Relaxed point defects in W3B (Cmcm)

Each is one defect in a periodic cell, named by the atoms that it adds and removes. Nearby atoms may have rearranged, and its site needn't be the most stable one. Unless it was free, the lattice is the bulk crystal's, which may come from another functional.

Cu in place of one W atom (B16CuW47), relaxed in r2SCAN:
64
Lattice="6.2437 0 -7.3772 6.2437 0 7.3772 -6.2437 -9.2186 0" pbc="T T T"
W 0.004 -8.6 -5.565
W 4.693 -4.042 -5.554
B 6.248 -2.251 -5.556
B 1.559 -6.846 -5.533
W 0.004 -5.908 -4.091
W 3.133 -5.929 -4.103
W 4.697 -1.327 -4.118
W 7.798 -1.326 -4.118
W -1.557 -7.881 -3.259
W 1.565 -7.881 -3.259
W 3.137 -3.293 -3.272
W 6.248 -3.294 -3.288
W 3.134 -0.544 -1.863
W 9.362 -0.544 -1.863
B -3.132 -7.002 -1.837
B 0.004 -6.954 -1.834
B 3.139 -7.002 -1.837
W -1.566 -5.164 -1.838
W 1.574 -5.164 -1.838
W 4.723 -5.204 -1.786
B 4.697 -2.354 -1.847
B 7.798 -2.354 -1.847
B 1.574 -2.347 -1.848
W 6.248 -0.567 -1.846
W -4.741 -7.868 -0.41
W -1.564 -7.892 -0.419
W 1.572 -7.892 -0.419
W 4.749 -7.868 -0.41
W 0.004 -3.259 -0.425
W 3.132 -3.281 -0.435
W 6.248 -3.317 -0.409
W 9.363 -3.281 -0.435
W -3.126 -5.951 0.428
W 3.134 -5.952 0.428
W 0.004 -5.94 0.428
W 1.582 -1.301 0.41
W 4.696 -1.331 0.415
W 7.8 -1.331 0.415
W 10.913 -1.302 0.41
Cu 6.247 -5.853 0.569
W 0.004 -8.661 1.839
B -1.56 -6.866 1.847
B 1.568 -6.866 1.847
B 4.692 -6.846 1.844
W 1.558 -4.042 1.824
W 4.689 -4.027 1.846
W 7.806 -4.027 1.846
B 9.37 -2.25 1.839
B 3.125 -2.25 1.839
B 6.248 -2.243 1.848
W -3.121 -8.684 1.869
W 3.129 -8.685 1.869
W 0.004 -5.93 3.265
W 3.119 -5.929 3.274
W 4.682 -1.33 3.264
W 7.813 -1.33 3.264
W -1.562 -7.898 4.087
W 1.569 -7.898 4.087
W 3.114 -3.293 4.105
W 6.248 -3.279 4.124
B 0.004 -7.015 5.484
B 4.678 -2.348 5.529
W 6.248 -0.558 5.516
W 1.528 -5.203 5.592

Cu in place of one B atom (B15CuW48), relaxed in r2SCAN:
64
Lattice="6.2437 0 -7.3772 6.2437 0 7.3772 -6.2437 -9.2186 0" pbc="T T T"
W 0.004 -8.64 -5.532
B 1.567 -6.851 -5.531
W 4.703 -4.036 -5.532
B 6.248 -2.251 -5.531
W 0.004 -5.93 -4.111
W 3.138 -5.944 -4.111
W 4.694 -1.321 -4.112
W 7.801 -1.321 -4.112
W -1.557 -7.888 -3.262
W 1.565 -7.888 -3.262
W 3.14 -3.286 -3.254
W 6.248 -3.273 -3.269
W -1.56 -5.176 -1.851
W 1.568 -5.176 -1.851
B 4.684 -2.34 -1.852
B 7.811 -2.34 -1.852
B -3.118 -6.976 -1.843
B 0.004 -6.963 -1.85
B 3.126 -6.976 -1.843
W 4.684 -5.177 -1.836
B 1.568 -2.341 -1.834
W 3.126 -0.544 -1.842
W 6.248 -0.55 -1.844
W 9.37 -0.544 -1.842
W 6.247 -3.289 -0.471
W -4.679 -7.888 -0.424
W -1.55 -7.876 -0.422
W 1.558 -7.877 -0.422
W 4.687 -7.888 -0.424
W 0.004 -3.273 -0.417
W 3.111 -3.286 -0.432
W 9.384 -3.286 -0.432
W -3.106 -5.944 0.425
W 0.004 -5.922 0.421
W 3.113 -5.944 0.425
W 6.248 -5.93 0.426
W 1.558 -1.321 0.427
W 4.606 -1.297 0.358
W 7.888 -1.297 0.357
W 10.937 -1.321 0.427
W -3.129 -8.663 1.846
W 3.136 -8.663 1.846
W 0.003 -8.644 1.843
B -1.55 -6.87 1.845
B 1.558 -6.871 1.845
B 4.684 -6.85 1.846
W 4.63 -4.167 1.846
W 7.865 -4.168 1.847
W 1.549 -4.036 1.846
B 3.14 -2.246 1.846
Cu 6.248 -2.24 1.847
B 9.355 -2.245 1.846
W 0.004 -5.922 3.269
W 3.113 -5.945 3.266
W 4.606 -1.296 3.335
W 7.889 -1.296 3.336
W -1.549 -7.878 4.113
W 1.557 -7.878 4.113
W 3.111 -3.285 4.123
W 6.247 -3.289 4.163
B 0.004 -6.963 5.541
W 1.567 -5.177 5.541
B 4.684 -2.34 5.544
W 6.248 -0.549 5.536
